Relaxed point defects in ZnTe (P63mc)

Each is one defect in a periodic cell, named by the atoms that it adds and removes. Nearby atoms may have rearranged, and its site needn't be the most stable one. Unless it was free, the lattice is the bulk crystal's, which may come from another functional.

One interstitial Pd atom (PdTe24Zn24, charge +2), relaxed in r2SCAN+rVV10:
49
Lattice="8.5763 0 -7.0635 -4.2882 7.4273 -7.0635 4.2882 7.4273 7.0635" pbc="T T T"
Pd 4.303 7.428 -10.983
Zn 2.057 8.658 -10.52
Te 4.291 4.931 -7.901
Te 2.124 8.659 -7.909
Te 6.443 8.683 -7.919
Zn 2.162 6.184 -7.016
Zn 6.43 6.213 -7.038
Zn -0.006 9.913 -7.036
Zn 4.288 9.888 -7.045
Zn 8.585 9.896 -7.011
Te -2.017 6.169 -4.455
Te 6.329 13.553 -4.463
Te 4.296 2.502 -4.4
Te 8.609 2.601 -4.445
Te 2.15 6.205 -4.391
Te 6.42 6.223 -4.41
Te 0.039 9.926 -4.404
Te 4.294 9.901 -4.41
Te 8.594 9.9 -4.388
Zn 2.161 1.233 -3.483
Zn 4.295 4.97 -3.477
Zn -2.067 8.716 -3.479
Zn 2.155 8.66 -3.464
Zn 6.424 8.675 -3.483
Zn 10.744 8.667 -3.48
Zn -0.012 12.387 -3.477
Zn 0.092 4.867 -3.437
Zn 8.551 5.073 -3.432
Zn 4.194 12.303 -3.412
Zn 8.54 12.304 -3.435
Te 2.151 1.244 -0.864
Te 4.28 4.953 -0.854
Te 6.426 8.642 -0.859
Te 2.144 8.662 -0.851
Te 10.722 8.669 -0.852
Te 0.008 12.368 -0.853
Te 8.559 4.942 -0.845
Te -0.006 4.969 -0.846
Te 4.306 12.36 -0.833
Zn 0.009 2.487 -0.004
Zn 2.149 6.194 0.04
Zn 10.725 6.18 -0.02
Zn 4.295 9.875 0.038
Zn 8.564 9.882 0.034
Zn 2.157 13.62 -0.02
Zn 6.419 6.176 0.051
Te 2.156 6.197 2.67
Te 6.442 6.192 2.676
Te 4.316 9.876 2.663

One interstitial Pd atom (PdTe24Zn24, charge +4), relaxed in r2SCAN+rVV10:
49
Lattice="8.5763 0 -7.0635 -4.2882 7.4273 -7.0635 4.2882 7.4273 7.0635" pbc="T T T"
Zn 4.386 4.872 -10.539
Zn 2.051 8.672 -10.4
Te 4.263 4.972 -7.914
Te 6.444 8.666 -7.901
Te 2.16 8.674 -7.843
Zn 6.466 13.578 -7.087
Zn 4.218 2.509 -7.035
Zn -2.136 6.201 -7.002
Zn 2.128 6.179 -6.993
Zn 6.423 6.188 -7.033
Zn 0.006 9.927 -7.017
Zn 4.336 9.927 -7.015
Pd 7.305 0.748 -5.643
Te 4.288 2.485 -4.388
Te -2.1 6.174 -4.366
Te 2.159 6.201 -4.369
Te 6.411 6.201 -4.393
Te 0.064 9.901 -4.387
Te 4.307 9.923 -4.387
Te 8.598 9.855 -4.371
Te 8.705 2.513 -4.296
Te 6.452 13.504 -4.299
Zn 2.16 1.242 -3.482
Zn 0.042 4.931 -3.487
Zn 4.282 4.947 -3.494
Zn -2.02 8.62 -3.473
Zn 2.181 8.659 -3.464
Zn 6.426 8.663 -3.488
Zn 0.036 12.338 -3.476
Zn 4.166 12.348 -3.453
Zn 8.538 5.058 -3.432
Te 10.646 8.753 -0.957
Te 2.179 1.228 -0.855
Te 4.292 4.945 -0.863
Te 6.4 8.659 -0.855
Te -0.014 4.944 -0.84
Te 8.571 4.99 -0.811
Te 2.153 8.644 -0.842
Te 0.032 12.364 -0.838
Te 4.282 12.386 -0.836
Zn 0.105 2.506 0.016
Zn 2.166 6.174 0.02
Zn 0.026 9.89 0.043
Zn 4.284 9.915 0.032
Zn 6.399 6.204 0.051
Te 2.171 6.104 2.662
Te 6.414 6.219 2.677
Te 4.324 9.908 2.677
Zn 2.203 8.585 3.403

One interstitial Pd atom (PdTe24Zn24), relaxed in r2SCAN+rVV10:
49
Lattice="8.5763 0 -7.0635 -4.2882 7.4273 -7.0635 4.2882 7.4273 7.0635" pbc="T T T"
Pd 4.318 7.434 -10.953
Zn 4.32 4.928 -10.557
Te 4.271 4.923 -7.916
Te 2.111 8.651 -7.924
Te 6.422 8.664 -7.914
Zn 8.553 2.477 -7.031
Zn 2.139 6.178 -7.021
Zn 6.399 6.181 -7.044
Zn -0.028 9.883 -7.036
Zn 4.258 9.877 -7.041
Zn 8.553 9.888 -7.007
Te 6.326 13.553 -4.453
Te 4.301 2.494 -4.387
Te 8.605 2.648 -4.434
Te -1.974 6.126 -4.435
Te 2.2 6.208 -4.388
Te 6.442 6.22 -4.402
Te 0.03 9.919 -4.395
Te 4.297 9.897 -4.397
Te 8.598 9.908 -4.379
Zn 2.172 1.248 -3.476
Zn 6.429 1.27 -3.51
Zn 4.33 4.966 -3.486
Zn -2.081 8.697 -3.495
Zn 2.167 8.676 -3.477
Zn 6.446 8.679 -3.501
Zn 0.008 12.39 -3.496
Zn 0.143 4.908 -3.444
Zn 8.601 5.081 -3.444
Zn 4.244 12.331 -3.446
Te 2.116 1.221 -0.85
Te 6.412 8.643 -0.861
Te 10.703 8.662 -0.851
Te -0.021 12.36 -0.858
Te 4.267 4.944 -0.848
Te 8.542 4.936 -0.847
Te -0.02 4.952 -0.846
Te 2.122 8.652 -0.847
Te 4.281 12.358 -0.839
Zn 2.119 6.174 0.039
Zn 10.693 6.174 -0.001
Zn 4.271 9.874 0.031
Zn 8.549 9.882 0.04
Zn 2.124 13.593 0.025
Zn 6.409 6.175 0.055
Te 2.175 6.234 2.675
Te 6.441 6.199 2.689
Te 4.325 9.895 2.669
Zn 2.179 8.694 3.58

One interstitial Pd atom (PdTe24Zn24, charge -2), relaxed in r2SCAN+rVV10:
49
Lattice="8.5763 0 -7.0635 -4.2882 7.4273 -7.0635 4.2882 7.4273 7.0635" pbc="T T T"
Pd 4.297 7.484 -11.774
Zn 4.321 5.086 -10.576
Zn 2.26 8.637 -10.581
Zn 6.386 8.633 -10.57
Te 4.263 4.97 -7.937
Te 2.156 8.634 -7.944
Te 6.386 8.62 -7.927
Zn 2.042 6.11 -7.097
Zn 6.493 6.131 -7.082
Zn 8.535 9.84 -7.063
Zn 0.034 9.886 -7.093
Zn 4.246 9.976 -7.112
Zn 8.551 1.637 -6.756
Zn -2.976 6.632 -6.748
Zn 7.24 14.077 -6.73
Te 4.397 2.478 -4.463
Te -0.024 9.857 -4.461
Te 2.207 6.17 -4.426
Te 6.478 6.255 -4.413
Te 4.256 9.906 -4.43
Te 8.577 9.999 -4.447
Te 8.627 2.754 -4.335
Te -1.901 6.086 -4.347
Te 6.234 13.499 -4.331
Zn 4.366 4.956 -3.546
Zn 2.134 8.649 -3.53
Zn 6.444 8.732 -3.545
Zn 0.214 4.864 -3.32
Zn 8.596 5.188 -3.29
Zn 4.123 12.276 -3.305
Te 10.586 8.703 -1.059
Te -0.055 12.223 -1.054
Te 2.24 1.278 -1.048
Te 4.293 4.942 -0.905
Te 2.116 8.611 -0.897
Te 6.39 8.646 -0.907
Te -0.018 4.737 -0.765
Te 8.718 5.045 -0.744
Te 4.084 12.423 -0.743
Zn 2.055 6.108 -0.063
Zn 4.266 9.936 -0.061
Zn 6.48 6.124 -0.046
Zn 8.521 9.92 -0.027
Te 2.134 6.247 2.582
Te 6.412 6.15 2.6
Te 4.369 9.911 2.587
Zn 4.241 4.932 3.414
Zn 6.51 8.65 3.413
Zn 2.18 8.732 3.396

One interstitial Pd atom (PdTe24Zn24, charge -4), relaxed in r2SCAN+rVV10:
49
Lattice="8.5763 0 -7.0635 -4.2882 7.4273 -7.0635 4.2882 7.4273 7.0635" pbc="T T T"
Zn 4.211 4.963 -10.546
Zn 2.193 8.644 -10.451
Te 4.272 4.877 -7.909
Te 6.38 8.574 -7.937
Te 2.146 8.468 -7.83
Zn 6.478 6.109 -7.069
Zn 0.106 9.865 -7.091
Zn 8.434 9.931 -7.093
Zn 2.07 5.986 -6.966
Zn 4.212 9.803 -7.021
Zn 5.499 2.714 -6.913
Zn 7.783 2.447 -6.483
Pd -3.359 8.176 -5.746
Te 4.358 2.404 -4.461
Te 8.501 9.922 -4.483
Te 6.437 13.667 -4.456
Te -2.166 6.093 -4.391
Te 6.497 6.179 -4.385
Te 0.091 9.906 -4.429
Te 4.322 9.91 -4.361
Te 2.211 6.147 -4.338
Te 8.613 2.67 -3.948
Zn 2.2 1.252 -3.544
Zn 4.399 4.83 -3.512
Zn 0.035 4.968 -3.453
Zn -2.067 8.66 -3.541
Zn 2.209 8.674 -3.492
Zn 0.03 12.384 -3.54
Zn 4.351 12.436 -3.463
Zn 6.415 8.622 -3.398
Zn 8.693 5.228 -3.184
Te 9.729 8.013 -1.396
Te 2.257 1.401 -0.954
Te -0.147 12.358 -0.961
Te 4.334 4.925 -0.885
Te 1.99 8.594 -0.877
Te -0.017 4.761 -0.85
Te 6.301 8.715 -0.805
Te 4.146 12.328 -0.811
Te 8.567 4.841 -0.627
Zn 2.089 6.055 -0.107
Zn 1.941 13.719 -0.108
Zn 6.441 6.222 -0.012
Zn 4.134 9.807 -0.016
Zn 11.748 7.345 0.167
Te 2.2 6.168 2.51
Te 4.298 9.926 2.642
Te 6.447 6.191 2.655
Zn 2.152 8.689 3.433

One interstitial Pd atom (PdTe24Zn24, charge -3, atomic moments summing to 0.6 μB), relaxed in r2SCAN+rVV10:
49
Lattice="8.5763 0 -7.0635 -4.2882 7.4273 -7.0635 4.2882 7.4273 7.0635" pbc="T T T"
Zn 4.259 4.96 -10.508
Zn 2.198 8.653 -10.404
Te 4.293 4.867 -7.884
Te 6.372 8.593 -7.891
Te 2.083 8.498 -7.797
Zn -0.012 9.861 -7.052
Zn 8.44 9.959 -7.069
Zn 2.092 5.995 -6.978
Zn 6.463 6.126 -7.044
Zn 4.179 9.821 -7.031
Zn 5.491 2.691 -6.889
Zn 7.848 2.476 -6.539
Pd -3.341 8.173 -5.778
Te 8.514 9.936 -4.464
Te 4.389 2.415 -4.445
Te -2.128 6.091 -4.396
Te 6.499 6.179 -4.374
Te 0.03 9.887 -4.399
Te 4.304 9.901 -4.369
Te 6.491 13.685 -4.426
Te 2.217 6.154 -4.349
Te 8.615 2.647 -3.954
Zn 4.394 4.849 -3.502
Zn 0.069 4.937 -3.461
Zn -2.098 8.621 -3.469
Zn 2.177 8.674 -3.483
Zn 0.024 12.384 -3.535
Zn 4.362 12.422 -3.529
Zn 6.416 8.634 -3.413
Zn 8.685 5.208 -3.201
Te 9.761 8.028 -1.382
Te 2.167 1.364 -1.018
Te 4.299 4.915 -0.876
Te 1.98 8.609 -0.871
Te 4.192 12.331 -0.871
Te -0.119 12.397 -0.938
Te -0.033 4.787 -0.849
Te 6.317 8.707 -0.82
Te 8.585 4.856 -0.641
Zn 2.079 6.078 -0.077
Zn 4.145 9.809 -0.056
Zn 2.026 13.686 -0.125
Zn 6.437 6.21 -0.041
Zn 11.699 7.299 0.204
Te 2.193 6.169 2.532
Te 6.451 6.169 2.629
Te 4.301 9.926 2.601
Zn 2.166 8.692 3.425
Zn 6.479 8.664 3.431

One interstitial Pd atom (PdTe24Zn24, charge -1, atomic moments summing to 0.6 μB), relaxed in r2SCAN+rVV10:
49
Lattice="8.5763 0 -7.0635 -4.2882 7.4273 -7.0635 4.2882 7.4273 7.0635" pbc="T T T"
Pd 4.324 7.469 -12.199
Zn 4.321 5.078 -10.602
Zn 2.258 8.635 -10.619
Zn 6.366 8.602 -10.619
Te 6.381 8.627 -7.954
Te 2.146 8.654 -7.957
Te 4.251 4.959 -7.948
Zn 2.072 6.16 -7.064
Zn 6.432 6.154 -7.064
Zn 8.527 9.842 -7.055
Zn 0.004 9.881 -7.088
Zn 4.259 9.941 -7.07
Zn 8.549 2.211 -6.899
Zn -2.487 6.327 -6.879
Zn 6.752 13.787 -6.875
Te -0.033 9.848 -4.451
Te 4.366 2.475 -4.433
Te 2.216 6.171 -4.409
Te 6.472 6.256 -4.41
Te 4.261 9.909 -4.407
Te 8.587 9.979 -4.429
Te 8.605 2.685 -4.302
Te -1.945 6.082 -4.295
Te 6.294 13.537 -4.297
Zn 4.373 4.951 -3.525
Zn 2.129 8.653 -3.525
Zn 6.45 8.731 -3.531
Zn 0.214 4.84 -3.375
Zn 8.607 5.168 -3.351
Zn 4.149 12.306 -3.358
Te 2.159 1.249 -0.951
Te -0.033 12.276 -0.978
Te 4.303 4.944 -0.881
Te 2.111 8.621 -0.888
Te 6.386 8.666 -0.888
Te 10.658 8.693 -0.95
Te -0.018 4.813 -0.783
Te 8.695 5.035 -0.762
Te 4.117 12.43 -0.76
Zn 2.098 6.13 -0.011
Zn 6.465 6.167 0.008
Zn 4.241 9.926 -0.017
Zn 8.531 9.91 0
Te 2.165 6.245 2.628
Te 6.413 6.159 2.641
Te 4.357 9.882 2.622
Zn 4.265 4.905 3.466
Zn 6.501 8.644 3.495
Zn 2.171 8.727 3.491

One interstitial Pd atom (PdTe24Zn24, charge +1, atomic moments summing to 0.7 μB), relaxed in r2SCAN+rVV10:
49
Lattice="8.5763 0 -7.0635 -4.2882 7.4273 -7.0635 4.2882 7.4273 7.0635" pbc="T T T"
Pd 4.308 7.432 -10.987
Zn 2.087 8.67 -10.536
Te 4.287 4.93 -7.903
Te 2.12 8.653 -7.912
Te 6.431 8.678 -7.915
Zn 2.153 6.178 -7.016
Zn 6.422 6.201 -7.042
Zn -0.013 9.901 -7.038
Zn 4.27 9.885 -7.042
Zn 8.573 9.893 -7.014
Te 6.318 13.555 -4.457
Te 4.304 2.502 -4.394
Te 8.614 2.617 -4.446
Te -2.005 6.157 -4.446
Te 2.163 6.202 -4.386
Te 6.429 6.226 -4.408
Te 0.04 9.924 -4.4
Te 4.3 9.898 -4.403
Te 8.602 9.908 -4.387
Zn 2.173 1.246 -3.479
Zn 4.314 4.973 -3.487
Zn -2.068 8.715 -3.483
Zn 2.166 8.665 -3.472
Zn 6.444 8.68 -3.492
Zn 8.544 12.326 -3.452
Zn -0.005 12.392 -3.486
Zn 0.101 4.877 -3.441
Zn 8.557 5.073 -3.431
Zn 4.2 12.309 -3.419
Te 2.144 1.231 -0.858
Te 4.276 4.947 -0.855
Te 6.422 8.641 -0.859
Te 2.135 8.654 -0.85
Te -0.002 12.367 -0.854
Te 8.549 4.941 -0.84
Te -0.009 4.965 -0.846
Te 10.718 8.668 -0.848
Te 4.302 12.355 -0.832
Zn 0.005 2.484 -0.002
Zn 2.139 6.182 0.041
Zn 10.709 6.178 -0.016
Zn 4.284 9.869 0.033
Zn 8.557 9.88 0.035
Zn 2.151 13.606 -0.007
Zn 6.408 6.174 0.055
Te 2.154 6.209 2.679
Te 6.439 6.199 2.685
Te 4.323 9.881 2.665
Zn 2.177 8.68 3.582

One interstitial Pd atom (PdTe24Zn24, charge +3, atomic moments summing to 0.7 μB), relaxed in r2SCAN+rVV10:
49
Lattice="8.5763 0 -7.0635 -4.2882 7.4273 -7.0635 4.2882 7.4273 7.0635" pbc="T T T"
Zn 4.382 4.904 -10.524
Zn 2.055 8.681 -10.379
Te 4.284 4.972 -7.903
Te 6.455 8.649 -7.893
Te 2.164 8.675 -7.836
Zn 6.462 13.577 -7.057
Zn 4.239 2.501 -7.039
Zn -2.147 6.19 -7.018
Zn 2.14 6.176 -6.993
Zn 6.446 6.18 -6.998
Zn 0.001 9.919 -7.007
Zn 4.346 9.927 -7.01
Zn 8.602 9.892 -7.017
Pd 7.188 0.822 -5.661
Te 4.295 2.495 -4.39
Te -2.109 6.176 -4.384
Te 2.152 6.2 -4.371
Te 6.413 6.201 -4.375
Te 0.057 9.903 -4.38
Te 4.313 9.925 -4.385
Te 8.601 9.879 -4.379
Te 8.729 2.498 -4.314
Te 6.456 13.512 -4.313
Zn 2.167 1.243 -3.48
Zn 0.024 4.938 -3.485
Zn 4.277 4.96 -3.473
Zn 8.529 5.019 -3.452
Zn 2.179 8.661 -3.464
Zn 6.438 8.664 -3.478
Zn 0.033 12.347 -3.475
Zn -2.016 8.603 -3.45
Zn 4.177 12.354 -3.443
Te 10.644 8.738 -1.007
Te 2.176 1.225 -0.862
Te 4.294 4.939 -0.854
Te 6.41 8.647 -0.851
Te -0.011 4.934 -0.849
Te 8.576 4.98 -0.831
Te 2.152 8.644 -0.848
Te 0.019 12.36 -0.85
Te 4.283 12.385 -0.834
Zn 0.098 2.498 0.036
Zn 2.161 6.173 0.021
Zn 4.284 9.908 0.026
Zn 6.414 6.186 0.058
Te 2.162 6.105 2.655
Te 6.421 6.215 2.678
Te 4.335 9.911 2.66
Zn 2.205 8.595 3.371
